Relaxed structures from a DFT study of a Si dangling bond (backed by three Si) near the interface of ZrO2/SiO2 on Si(001)

They can include metastable forms and reference structures, such as a clean host or a free molecule. Learned potentials proposed many of the starting structures, and made any amorphous part.

A periodic cell (H3O130Si122Zr33, charge -1), relaxed in r2SCAN:
288
Lattice="10.8885 0 0 0 10.8885 0 1.0815 -0.3679 38.1182" pbc="T T T"
O 2.859 2.727 0.149
O 8.316 8.116 0.216
Si 9.234 3.643 0.338
Si 4.037 3.851 0.318
Si 9.448 9.281 0.313
Si 1.998 7.052 0.421
Si 1.583 1.747 0.451
Si 7.219 6.955 0.542
Si 4.101 9.386 0.452
Si 7.586 1.888 0.587
Si 2.823 0.059 1.64
Si 0.232 8.149 1.578
Si 8.473 0.048 1.73
Si 5.691 2.785 1.665
Si 8.352 5.309 1.748
Si 3.021 5.457 1.75
Si 10.908 2.819 1.784
Si 5.637 8.192 1.77
Si 4.275 1.391 2.987
Si 9.757 6.769 2.994
Si 1.526 9.536 3.025
Si 1.522 4.136 3.057
Si 7.034 9.586 3.06
Si 9.799 1.322 3.179
Si 6.935 4.127 3.152
Si 4.335 6.807 3.153
Si 5.625 0.035 4.399
Si 2.909 2.739 4.377
Si 8.347 2.715 4.427
Si 0.205 5.487 4.443
Si 2.905 8.192 4.409
Si 8.394 8.16 4.373
Si 0.242 -0.043 4.502
Si 5.638 5.464 4.547
Si 1.596 1.373 5.801
Si 6.984 1.376 5.787
Si 4.234 4.082 5.81
Si 9.723 4.092 5.783
Si 1.555 6.842 5.795
Si 7.046 6.838 5.818
Si 4.28 9.549 5.781
Si 9.726 9.496 5.802
Si 8.353 -0.001 7.124
Si 0.203 2.731 7.146
Si 5.627 2.733 7.147
Si 2.942 0.022 7.177
Si 2.898 5.471 7.151
Si 8.384 5.45 7.176
Si 5.655 8.194 7.155
Si 11.082 8.159 7.177
Si 4.308 1.383 8.541
Si 9.707 1.362 8.492
Si 1.549 4.117 8.511
Si 6.989 4.084 8.514
Si 4.284 6.81 8.509
Si 1.56 9.529 8.516
Si 7.019 9.551 8.523
Si 9.734 6.808 8.556
Si 5.685 0.027 9.892
Si 11.047 -0.019 9.85
Si 8.336 2.708 9.873
Si 2.945 2.786 9.858
Si 5.639 5.447 9.882
Si 11.086 5.443 9.909
Si 2.94 8.18 9.878
Si 8.358 8.179 9.9
Si 1.552 1.382 11.099
Si 9.672 4.083 11.224
Si 1.574 6.821 11.245
Si 6.98 6.816 11.248
Si 4.343 9.537 11.223
Si 7.018 1.361 11.314
Si 4.308 4.106 11.298
Si 9.697 9.539 11.292
Si 2.956 0.086 12.431
Si 11.051 2.657 12.465
Si 2.955 5.514 12.635
Si 8.328 5.461 12.608
Si 11.099 8.175 12.608
Si 8.321 -0.037 12.727
Si 5.668 2.73 12.689
Si 5.67 8.181 12.66
Si 1.521 4.04 13.748
Si 1.658 9.609 13.78
Si 4.269 1.312 13.963
Si 9.774 1.327 13.966
Si 9.722 6.816 13.966
Si 7.003 4.12 14.069
Si 4.245 6.916 14.081
Si 6.992 9.482 14.187
Si 2.616 2.516 15.105
Si 10.927 5.183 15.108
Si 0.55 0.186 15.2
Si 8.719 2.97 15.232
Si 3.269 8.771 15.253
Si 5.083 10.399 15.273
Si 5.841 5.767 15.353
Si 8.23 7.848 15.496
O 1.56 1.391 15.658
O 9.836 4.086 15.727
O 7.051 6.766 15.815
H 0.827 5.812 16.192
O 3.054 3.325 16.45
O 8.173 2.201 16.573
O 11.19 10.25 16.605
H 5.354 -0.058 16.676
O 2.48 8.647 16.724
O 5.104 5.414 16.769
O 8.9 8.107 16.989
Si 1.277 9.362 17.57
Si 2.586 3.386 17.995
O 6.48 3.575 17.958
O 10.02 5.928 18.034
Si 7.862 2.738 18.065
O 1.066 3.993 18.116
Si 5.306 4.665 18.175
Si 9.775 7.52 18.232
O 11.216 8.254 18.269
O 2.656 1.906 18.618
O 9.229 3.488 18.558
O 3.822 4.21 18.683
Si 10.503 4.515 18.685
O 1.964 10.261 18.73
O 7.459 1.533 19.04
O 5.919 5.599 19.351
Si 2.059 0.756 19.566
O 8.995 7.764 19.666
O 11.448 1.256 19.959
O 6.636 10.12 20.046
Si 7.527 0.577 20.325
O 10.74 4.771 20.258
O 9.115 0.259 20.518
O 2.94 0.574 20.907
Si 6.379 5.219 20.86
Si 10.385 1.03 21.131
O 7.832 4.574 21.119
Si 9.199 8.023 21.26
Zr 5.967 8.835 21.378
O 5.303 4.168 21.506
O 6.362 6.684 21.575
O 10.394 8.969 21.603
O 7.07 1.24 21.719
O 3.267 5.762 21.752
O 10.028 2.423 21.946
Zr 9.731 4.483 21.874
O 4.117 8.244 21.962
O 9.33 6.621 22.124
O 7.862 8.618 22.082
O 2.873 3.147 22.218
Si 3.911 4.369 22.27
O 1.53 7.658 22.262
O 11.035 0.287 22.421
Si 3.01 7.179 22.473
O 5.326 10.334 22.655
Zr 3.176 1.027 22.828
O 11.309 4.82 23.216
Zr 0.673 9.224 23.205
Zr 7.591 6.656 23.404
O 2.564 9.959 23.375
Zr 6.589 0.874 23.627
O 4.901 1.98 23.693
O 1.621 1.808 23.825
O 3.869 4.595 23.926
O 6.475 5.032 23.93
O 8.867 4.885 24.009
Zr 10.437 1.541 24.063
O 8.419 2.009 24.094
O 3.342 7.204 24.14
O 5.886 7.642 24.125
Zr 1.863 3.83 24.239
Zr 4.426 9.216 24.239
Zr 10.431 6.026 24.84
O 11.463 7.839 24.789
O 8.732 7.47 24.875
O 10.64 10.609 24.852
O 6.252 10.157 24.973
Zr 7.528 3.636 25.149
Zr 5.036 5.95 25.099
O 3.732 0.314 25.184
O 10.996 3.097 25.347
O 1.389 5.473 25.573
O 6.598 1.688 25.655
Zr 4.548 2.215 25.852
O 2.72 3.031 26
O 5.6 4.026 26.055
Zr 2.141 7.312 26.15
O 3.73 8.754 26.153
O 6.71 6.281 26.448
O 3.764 6.024 26.646
O 8.599 9.777 26.634
O 9.785 6.006 26.72
Zr 6.799 -0.219 26.877
Zr 8.303 7.601 26.897
Zr 10.519 10.418 26.934
O 1.482 0.792 27.004
O 1.296 9.132 27.018
Zr 3.041 10.465 27.047
O 8.011 3.758 27.053
O 9.933 1.472 27.156
Zr 0.945 2.743 27.264
O 4.731 0.877 27.479
O 6.481 8.838 27.704
Zr 6.512 4.915 28.038
O 9.988 7.972 28.141
O 1.883 6.86 28.204
O 7.288 1.135 28.333
O 10.407 3.942 28.343
O 2.267 3.756 28.46
Zr 8.912 2.49 28.576
O 4.92 3.659 28.59
Zr 3.368 5.468 28.659
O 8.032 6.204 28.695
Zr 9.97 5.887 28.914
O 5.22 6.391 29.006
O 2.823 9.674 29.024
O 10.623 10.352 29.041
Zr 0.852 8.533 29.153
Zr 5.621 1.872 29.389
O 0.87 1.891 29.53
O 7.316 3.475 29.577
Zr 5.784 8.336 29.567
O 5.426 10.515 29.852
O 3.719 1.513 30.036
O 11.054 6.98 30.288
Zr 2.331 2.967 30.387
O 9.246 1.862 30.476
O 2.863 5.115 30.539
O 7.401 8.226 30.568
Zr 3.601 10.367 30.71
Zr 10.888 0.495 30.793
O 9.565 4.66 30.941
O 4.435 8.489 31.091
O 0.967 9.391 31.067
O 5.848 2.511 31.434
Zr 7.932 3.261 31.616
O 1.951 0.902 31.793
O 1.053 3.69 31.885
Si 7.708 8.419 32.147
O 3.524 3.399 32.246
Si 10.578 4.516 32.187
O 7.064 4.961 32.265
O 9.173 7.867 32.409
Zr 11.173 7.915 32.371
O 9.87 0.074 32.489
O 2.422 7.232 32.46
O 7.447 9.963 32.526
Si 4.838 2.61 32.715
Zr 2.527 5.194 32.685
O 7.809 1.707 32.826
O 11.233 5.847 32.814
O 3.18 9.86 32.898
O 6.507 7.601 32.962
Si 8.399 0.247 33.149
O 4.26 1.125 33.068
Si 2.739 0.506 33.188
O 4.732 5.953 33.183
Zr 4.073 7.985 33.205
O 9.761 3.624 33.298
Si 6.38 5.951 33.312
O 5.444 3.318 34.05
O 11.184 8.753 34.161
O 1.912 0.804 34.5
O 2.414 5.225 34.637
O 7.189 5.846 34.715
O 8.25 0.077 34.766
Si 9.979 3.458 34.985
O 3.394 7.628 35.04
O 11.508 2.892 35.276
O 8.741 2.536 35.416
O 9.238 7.493 35.443
O 3.477 2.559 35.51
O 9.637 4.948 35.492
Si 5.106 2.801 35.587
Si 10.729 8.164 35.596
O 6.181 1.565 35.722
Si 1.949 1.962 35.658
Si 8.478 6.079 35.699
Si 2.414 6.468 35.678
Si 7.802 1.259 35.787
O 11.799 7 35.937
O 5.435 3.811 36.822
O 10.794 9.243 36.828
O 1.903 1.221 37.091
O 2.85 5.896 37.126
O 7.842 6.022 37.184
O 8.16 0.821 37.28
H 5.825 9.585 37.352
O 4.098 7.882 38.087

A periodic cell (H3O130Si122Zr33, net moment 1 μB), relaxed in r2SCAN:
288
Lattice="10.8885 0 0 0 10.8885 0 1.0815 -0.3679 38.1182" pbc="T T T"
O 2.867 2.728 0.162
O 8.315 8.123 0.221
Si 4.039 3.861 0.304
Si 9.461 9.275 0.293
Si 1.614 1.722 0.441
Si 2.005 7.05 0.404
Si 4.105 9.387 0.439
Si 7.187 6.993 0.523
Si 7.494 1.78 0.594
Si 9.149 3.548 0.617
Si 2.836 0.05 1.643
Si 0.246 8.154 1.565
Si 8.484 0.019 1.743
Si 5.671 2.784 1.673
Si 3.034 5.467 1.742
Si 0.103 2.782 1.836
Si 8.32 5.389 1.78
Si 5.63 8.208 1.779
Si 4.274 1.383 3.001
Si 9.786 6.795 3.008
Si 1.533 9.534 3.024
Si 1.557 4.163 3.081
Si 7.035 9.58 3.079
Si 9.788 1.314 3.197
Si 6.942 4.106 3.16
Si 4.342 6.808 3.155
Si 5.631 0.036 4.413
Si 2.923 2.742 4.394
Si 2.913 8.193 4.413
Si 8.404 8.165 4.389
Si 0.257 -0.041 4.507
Si 8.355 2.715 4.453
Si 0.213 5.493 4.457
Si 5.653 5.47 4.547
Si 1.605 1.377 5.811
Si 6.987 1.375 5.804
Si 4.252 4.086 5.817
Si 9.733 4.097 5.797
Si 1.566 6.849 5.805
Si 7.058 6.839 5.828
Si 4.285 9.549 5.79
Si 9.735 9.505 5.812
Si 8.362 0.002 7.136
Si 2.949 0.024 7.185
Si 0.213 2.734 7.156
Si 5.636 2.737 7.161
Si 2.911 5.476 7.156
Si 8.393 5.454 7.188
Si 0.204 8.167 7.186
Si 5.662 8.195 7.162
Si 4.314 1.386 8.549
Si 9.715 1.366 8.502
Si 1.562 4.12 8.517
Si 6.997 4.089 8.525
Si 4.293 6.814 8.519
Si 1.568 9.534 8.526
Si 7.027 9.552 8.53
Si 9.743 6.814 8.563
Si 5.692 0.03 9.897
Si 11.054 -0.015 9.859
Si 8.345 2.712 9.881
Si 2.953 2.789 9.866
Si 11.096 5.448 9.913
Si 5.646 5.451 9.892
Si 2.948 8.184 9.885
Si 8.365 8.182 9.908
Si 1.559 1.386 11.106
Si 9.681 4.09 11.228
Si 1.582 6.825 11.25
Si 4.351 9.541 11.228
Si 7.024 1.364 11.319
Si 4.315 4.109 11.305
Si 6.987 6.82 11.256
Si 9.703 9.542 11.3
Si 2.965 0.091 12.435
Si 11.057 2.662 12.469
Si 2.961 5.518 12.64
Si 8.336 5.465 12.613
Si 11.106 8.178 12.613
Si 8.326 -0.033 12.732
Si 5.675 2.733 12.694
Si 5.677 8.186 12.666
Si 1.526 4.045 13.751
Si 1.665 9.613 13.78
Si 4.275 1.316 13.969
Si 9.78 1.331 13.967
Si 9.73 6.821 13.972
Si 7.009 4.124 14.072
Si 4.25 6.921 14.084
Si 6.997 9.487 14.193
Si 2.62 2.521 15.108
Si 10.935 5.189 15.114
Si 0.554 0.188 15.201
Si 8.725 2.973 15.236
Si 3.273 8.774 15.256
Si 5.088 10.404 15.28
Si 5.844 5.77 15.356
Si 8.236 7.853 15.501
O 1.564 1.393 15.653
O 9.843 4.09 15.723
O 7.055 6.77 15.807
H 0.84 5.817 16.194
O 3.053 3.334 16.448
O 8.178 2.2 16.57
O 11.191 10.247 16.598
H 5.362 -0.052 16.681
O 2.478 8.645 16.72
O 5.103 5.422 16.767
O 8.902 8.112 16.989
Si 1.277 9.362 17.569
O 6.48 3.579 17.939
Si 2.584 3.391 17.996
O 10.021 5.929 18.024
Si 7.861 2.74 18.063
O 1.064 3.996 18.112
Si 5.306 4.666 18.172
Si 9.775 7.519 18.234
O 11.216 8.255 18.268
O 2.657 1.908 18.611
O 9.227 3.492 18.553
O 3.822 4.214 18.68
Si 10.501 4.518 18.684
O 1.967 10.264 18.721
O 7.451 1.538 19.036
O 5.923 5.596 19.347
Si 2.059 0.759 19.559
O 8.992 7.759 19.664
O 11.447 1.259 19.949
O 6.635 10.119 20.037
Si 7.525 0.576 20.318
O 10.737 4.776 20.255
O 9.115 0.26 20.506
O 2.94 0.574 20.899
Si 6.375 5.216 20.859
Si 10.384 1.03 21.121
O 7.827 4.572 21.119
Si 9.194 8.02 21.26
Zr 5.963 8.834 21.368
O 5.298 4.163 21.501
O 6.354 6.68 21.574
O 10.387 8.97 21.599
O 7.07 1.236 21.714
O 3.263 5.758 21.749
O 10.025 2.421 21.939
Zr 9.726 4.481 21.87
O 4.116 8.241 21.97
O 9.326 6.62 22.125
O 7.854 8.614 22.077
O 2.866 3.145 22.212
Si 3.907 4.365 22.266
O 1.527 7.657 22.255
O 11.037 0.287 22.411
Si 3.005 7.175 22.47
O 5.326 10.329 22.647
Zr 3.168 1.026 22.82
O 11.303 4.821 23.212
Zr 0.67 9.222 23.197
Zr 7.582 6.651 23.4
O 2.561 9.959 23.369
Zr 6.584 0.871 23.618
O 4.894 1.975 23.686
O 1.616 1.808 23.823
O 3.865 4.587 23.923
O 6.469 5.027 23.932
Zr 10.432 1.541 24.05
O 8.861 4.881 24.006
O 8.414 2.008 24.09
O 3.334 7.196 24.138
O 5.879 7.634 24.129
Zr 1.857 3.829 24.233
Zr 4.422 9.209 24.229
Zr 10.424 6.024 24.832
O 11.456 7.837 24.783
O 10.635 10.609 24.845
O 8.722 7.466 24.873
O 6.244 10.152 24.967
Zr 7.524 3.632 25.147
Zr 5.028 5.945 25.097
O 3.724 0.312 25.181
O 10.987 3.095 25.342
O 6.591 1.684 25.649
O 1.38 5.47 25.57
Zr 4.54 2.214 25.839
O 2.712 3.03 25.997
O 5.594 4.022 26.06
Zr 2.133 7.31 26.141
O 3.722 8.751 26.145
O 6.699 6.28 26.454
O 3.755 6.021 26.647
O 8.593 9.773 26.63
O 9.777 6.002 26.715
Zr 6.794 -0.221 26.866
Zr 8.294 7.598 26.89
Zr 10.513 10.415 26.921
O 1.475 0.792 27.009
O 1.29 9.131 27.013
Zr 3.037 10.465 27.035
O 8.001 3.753 27.055
O 9.927 1.468 27.151
Zr 0.936 2.742 27.252
O 4.722 0.882 27.476
O 6.474 8.838 27.704
Zr 6.502 4.914 28.036
O 9.982 7.967 28.135
O 1.864 6.851 28.198
O 7.276 1.129 28.33
O 10.396 3.937 28.346
O 2.255 3.751 28.46
Zr 8.901 2.485 28.564
O 4.907 3.663 28.602
Zr 3.356 5.465 28.65
O 8.028 6.193 28.697
Zr 9.967 5.887 28.897
O 5.204 6.395 29.009
O 2.824 9.656 29.015
O 10.616 10.346 29.037
Zr 0.847 8.53 29.14
Zr 5.605 1.863 29.376
O 0.856 1.892 29.538
O 7.303 3.467 29.575
Zr 5.768 8.34 29.56
O 5.403 10.511 29.849
O 3.704 1.509 30.039
O 11.041 6.984 30.29
Zr 2.32 2.967 30.383
O 9.227 1.852 30.473
O 2.837 5.12 30.537
O 7.385 8.221 30.566
Zr 3.576 10.361 30.703
Zr 10.877 0.492 30.779
O 9.558 4.64 30.969
O 4.431 8.496 31.108
O 0.982 9.392 31.058
O 5.849 2.482 31.438
Zr 7.92 3.255 31.593
O 1.942 0.902 31.795
O 1.056 3.685 31.908
Si 7.701 8.428 32.138
O 3.533 3.409 32.233
Si 10.583 4.513 32.204
O 7.055 4.956 32.258
Zr 11.168 7.915 32.346
O 9.169 7.887 32.408
O 9.871 0.068 32.488
O 2.42 7.235 32.462
O 7.436 9.976 32.51
Si 4.834 2.606 32.709
Zr 2.532 5.2 32.669
O 11.23 5.853 32.819
O 7.829 1.727 32.855
O 3.166 9.865 32.919
O 6.514 7.604 32.972
Si 8.398 0.251 33.135
O 4.243 1.137 33.097
Si 2.724 0.512 33.189
O 4.733 5.958 33.186
Zr 4.071 7.993 33.198
O 9.785 3.633 33.347
Si 6.381 5.953 33.302
O 5.438 3.318 34.049
O 11.195 8.739 34.156
O 1.883 0.84 34.495
O 2.409 5.21 34.635
O 7.205 5.824 34.704
O 8.248 0.064 34.756
Si 9.98 3.456 35.002
O 3.394 7.622 35.046
O 11.495 2.91 35.4
O 9.248 7.472 35.447
O 8.781 2.506 35.487
O 3.479 2.555 35.541
Si 5.108 2.803 35.578
O 9.625 4.913 35.595
Si 10.741 8.148 35.581
O 6.188 1.571 35.728
Si 1.951 1.965 35.671
Si 8.472 6.071 35.701
Si 2.417 6.457 35.664
Si 7.8 1.24 35.773
O 11.802 6.987 35.954
O 5.441 3.813 36.819
O 10.795 9.236 36.816
O 1.903 1.212 37.107
O 2.853 5.882 37.122
O 7.806 6.048 37.183
O 8.133 0.759 37.27
H 5.836 9.59 37.347
O 4.107 7.881 38.079

A periodic cell (H3O130Si122Zr33, charge +1), relaxed in r2SCAN:
288
Lattice="10.8885 0 0 0 10.8885 0 1.0815 -0.3679 38.1182" pbc="T T T"
O 2.826 2.755 0.197
O 8.309 8.146 0.222
Si 4.016 3.874 0.291
Si 9.467 9.287 0.268
Si 1.59 1.725 0.436
Si 2.006 7.059 0.38
Si 4.087 9.417 0.417
Si 7.143 7.052 0.488
Si 7.42 1.716 0.599
Si 9.043 3.522 0.855
Si 0.253 8.167 1.548
Si 2.824 0.063 1.645
Si 8.494 0.01 1.749
Si 5.631 2.764 1.655
Si 3.04 5.485 1.729
Si 8.319 5.496 1.767
Si 5.613 8.246 1.771
Si 0.101 2.79 1.884
Si 4.273 1.366 3.011
Si 9.822 6.817 3.019
Si 1.56 9.512 3.018
Si 7.007 4.038 3.104
Si 1.588 4.176 3.087
Si 4.374 6.798 3.136
Si 7.047 9.573 3.081
Si 9.801 1.274 3.225
Si 5.647 0.028 4.416
Si 2.941 2.739 4.396
Si 2.947 8.173 4.41
Si 8.423 8.169 4.397
Si 8.389 2.683 4.476
Si 0.233 5.49 4.462
Si 5.715 5.461 4.509
Si 0.297 10.822 4.512
Si 1.626 1.373 5.812
Si 6.997 1.362 5.814
Si 4.302 4.079 5.79
Si 9.755 4.094 5.8
Si 1.591 6.846 5.804
Si 7.088 6.827 5.821
Si 4.304 9.539 5.788
Si 9.758 9.5 5.819
Si 8.385 -0.004 7.141
Si 2.952 5.473 7.14
Si 2.969 0.017 7.184
Si 0.234 2.724 7.158
Si 5.655 2.731 7.165
Si 8.415 5.447 7.193
Si 0.225 8.16 7.189
Si 5.679 8.181 7.159
Si 4.335 1.374 8.549
Si 9.739 1.358 8.506
Si 1.6 4.109 8.503
Si 7.019 4.08 8.526
Si 4.318 6.803 8.52
Si 1.591 9.527 8.526
Si 7.053 9.534 8.524
Si 9.769 6.804 8.565
Si 5.715 0.017 9.891
Si 11.077 -0.025 9.862
Si 8.367 2.702 9.882
Si 2.977 2.778 9.866
Si 5.67 5.441 9.895
Si 11.129 5.437 9.904
Si 2.97 8.176 9.885
Si 8.39 8.17 9.91
Si 1.581 1.377 11.105
Si 9.707 4.082 11.221
Si 1.606 6.815 11.246
Si 4.375 9.531 11.225
Si 7.046 1.352 11.315
Si 4.337 4.098 11.305
Si 7.01 6.811 11.258
Si 9.725 9.532 11.3
Si 2.988 0.082 12.435
Si 11.077 2.651 12.468
Si 2.983 5.508 12.638
Si 8.361 5.454 12.613
Si 11.128 8.165 12.612
Si 8.345 -0.045 12.731
Si 5.697 2.721 12.693
Si 5.698 8.178 12.666
Si 1.544 4.038 13.745
Si 1.687 9.601 13.774
Si 4.297 1.307 13.969
Si 9.798 1.321 13.962
Si 9.751 6.812 13.971
Si 7.03 4.114 14.068
Si 4.268 6.915 14.08
Si 7.015 9.478 14.193
Si 2.637 2.514 15.106
Si 10.957 5.18 15.116
Si 0.571 0.175 15.197
Si 8.743 2.96 15.238
Si 3.289 8.766 15.259
Si 5.108 10.395 15.283
Si 5.859 5.76 15.354
Si 8.255 7.844 15.501
O 1.581 1.381 15.636
O 9.863 4.077 15.71
O 7.074 6.758 15.792
H 0.863 5.808 16.193
O 3.06 3.332 16.44
O 8.194 2.185 16.564
O 11.206 10.231 16.586
H 5.387 -0.059 16.681
O 2.491 8.634 16.714
O 5.109 5.42 16.757
O 8.918 8.106 16.982
Si 1.289 9.35 17.569
O 6.494 3.581 17.904
Si 2.592 3.385 17.994
O 10.031 5.92 18.007
Si 7.868 2.735 18.058
O 1.073 3.991 18.104
Si 5.317 4.659 18.164
Si 9.786 7.508 18.233
O 11.228 8.242 18.26
O 9.237 3.485 18.54
O 2.664 1.898 18.595
O 3.834 4.204 18.669
Si 10.51 4.512 18.68
O 1.978 10.259 18.711
O 7.442 1.541 19.03
O 5.934 5.586 19.337
Si 2.066 0.755 19.554
O 8.999 7.746 19.655
O 0.566 1.255 19.935
O 6.638 10.115 20.021
O 10.74 4.776 20.248
Si 7.528 0.571 20.308
O 9.12 0.26 20.481
O 2.948 0.57 20.89
Si 6.376 5.211 20.854
Si 10.387 1.027 21.106
O 7.829 4.567 21.111
Si 9.195 8.015 21.253
Zr 5.962 8.832 21.356
O 5.298 4.158 21.492
O 6.353 6.676 21.565
O 10.387 8.968 21.583
O 7.078 1.228 21.705
O 3.264 5.753 21.741
O 10.025 2.418 21.923
Zr 9.725 4.477 21.864
O 4.117 8.237 21.965
O 9.327 6.617 22.12
O 7.854 8.61 22.065
O 2.864 3.141 22.203
O 1.527 7.654 22.242
Si 3.907 4.359 22.259
O 11.038 0.284 22.396
Si 3.004 7.17 22.461
O 5.328 10.325 22.636
Zr 3.166 1.024 22.814
O 11.302 4.819 23.203
Zr 0.67 9.219 23.183
Zr 7.578 6.648 23.391
O 2.56 9.956 23.358
Zr 6.584 0.868 23.608
O 4.894 1.972 23.674
O 1.613 1.807 23.815
O 3.865 4.58 23.917
O 6.466 5.023 23.928
Zr 10.43 1.54 24.034
O 8.859 4.878 23.995
O 8.413 2.009 24.08
O 3.33 7.19 24.13
O 5.877 7.629 24.122
Zr 1.855 3.828 24.224
Zr 4.421 9.204 24.215
Zr 10.421 6.023 24.82
O 11.453 7.836 24.771
O 10.632 10.609 24.832
O 8.717 7.464 24.865
O 6.239 10.151 24.957
Zr 7.523 3.63 25.139
Zr 5.024 5.942 25.09
O 3.719 0.314 25.169
O 10.982 3.093 25.332
O 6.589 1.683 25.639
O 1.375 5.469 25.561
Zr 4.536 2.217 25.823
O 2.707 3.029 25.991
O 5.591 4.022 26.059
Zr 2.128 7.31 26.128
O 3.718 8.751 26.132
O 6.692 6.282 26.451
O 3.75 6.021 26.641
O 8.588 9.772 26.617
O 9.771 5.999 26.705
Zr 6.791 -0.222 26.853
Zr 8.288 7.598 26.878
Zr 10.508 10.414 26.903
O 1.468 0.792 27.003
O 1.286 9.131 26.999
Zr 3.034 10.467 27.017
O 9.92 1.467 27.142
O 7.994 3.752 27.051
Zr 0.929 2.742 27.238
O 4.712 0.889 27.466
O 6.469 8.84 27.697
Zr 6.493 4.916 28.029
O 9.979 7.967 28.119
O 1.849 6.846 28.186
O 7.264 1.126 28.322
O 10.388 3.934 28.344
Zr 8.89 2.482 28.547
O 2.245 3.752 28.454
O 4.896 3.669 28.605
Zr 3.349 5.466 28.638
O 8.027 6.187 28.692
Zr 9.966 5.889 28.875
O 5.194 6.401 29.005
O 2.824 9.646 28.998
O 10.612 10.344 29.025
Zr 0.846 8.53 29.122
Zr 5.592 1.859 29.362
O 0.849 1.892 29.537
Zr 5.758 8.346 29.548
O 7.291 3.462 29.569
O 5.385 10.511 29.838
O 3.692 1.507 30.038
O 11.029 6.992 30.285
Zr 2.313 2.97 30.374
O 9.214 1.844 30.463
O 2.821 5.126 30.531
O 7.376 8.228 30.556
Zr 3.554 10.359 30.69
Zr 10.868 0.492 30.759
O 9.552 4.623 30.99
O 0.996 9.395 31.042
O 4.426 8.504 31.112
O 5.849 2.459 31.438
Zr 7.912 3.252 31.571
O 1.932 0.904 31.794
O 1.058 3.683 31.916
Si 7.695 8.438 32.125
O 3.539 3.417 32.222
Si 10.585 4.51 32.216
O 7.045 4.95 32.25
Zr 11.164 7.916 32.317
O 9.164 7.901 32.404
O 9.873 0.061 32.479
O 2.418 7.239 32.456
O 7.428 9.987 32.502
Si 4.83 2.602 32.7
Zr 2.534 5.205 32.652
O 11.23 5.859 32.816
O 7.846 1.743 32.867
O 3.155 9.87 32.929
O 6.514 7.609 32.965
Si 8.402 0.255 33.118
O 4.227 1.147 33.119
Si 2.71 0.517 33.186
O 4.731 5.963 33.184
Zr 4.067 8.002 33.182
Si 6.378 5.958 33.285
O 9.808 3.642 33.385
O 5.433 3.312 34.048
O 11.206 8.732 34.144
O 1.864 0.858 34.492
O 2.404 5.201 34.63
O 8.256 0.063 34.746
O 7.212 5.821 34.688
Si 9.985 3.465 35.024
O 3.394 7.621 35.046
O 9.255 7.471 35.449
O 8.799 2.503 35.531
O 11.491 2.923 35.47
O 3.482 2.539 35.571
Si 5.109 2.795 35.567
O 9.614 4.909 35.65
Si 2.42 6.454 35.646
Si 10.752 8.144 35.561
O 6.199 1.574 35.744
Si 1.948 1.967 35.674
Si 8.467 6.076 35.688
Si 7.809 1.234 35.757
O 11.807 6.988 35.967
O 5.432 3.806 36.818
O 10.801 9.241 36.8
O 1.886 1.206 37.115
O 2.859 5.878 37.113
O 7.775 6.08 37.168
O 8.15 0.723 37.256
H 5.828 9.617 37.331
O 4.107 7.895 38.069
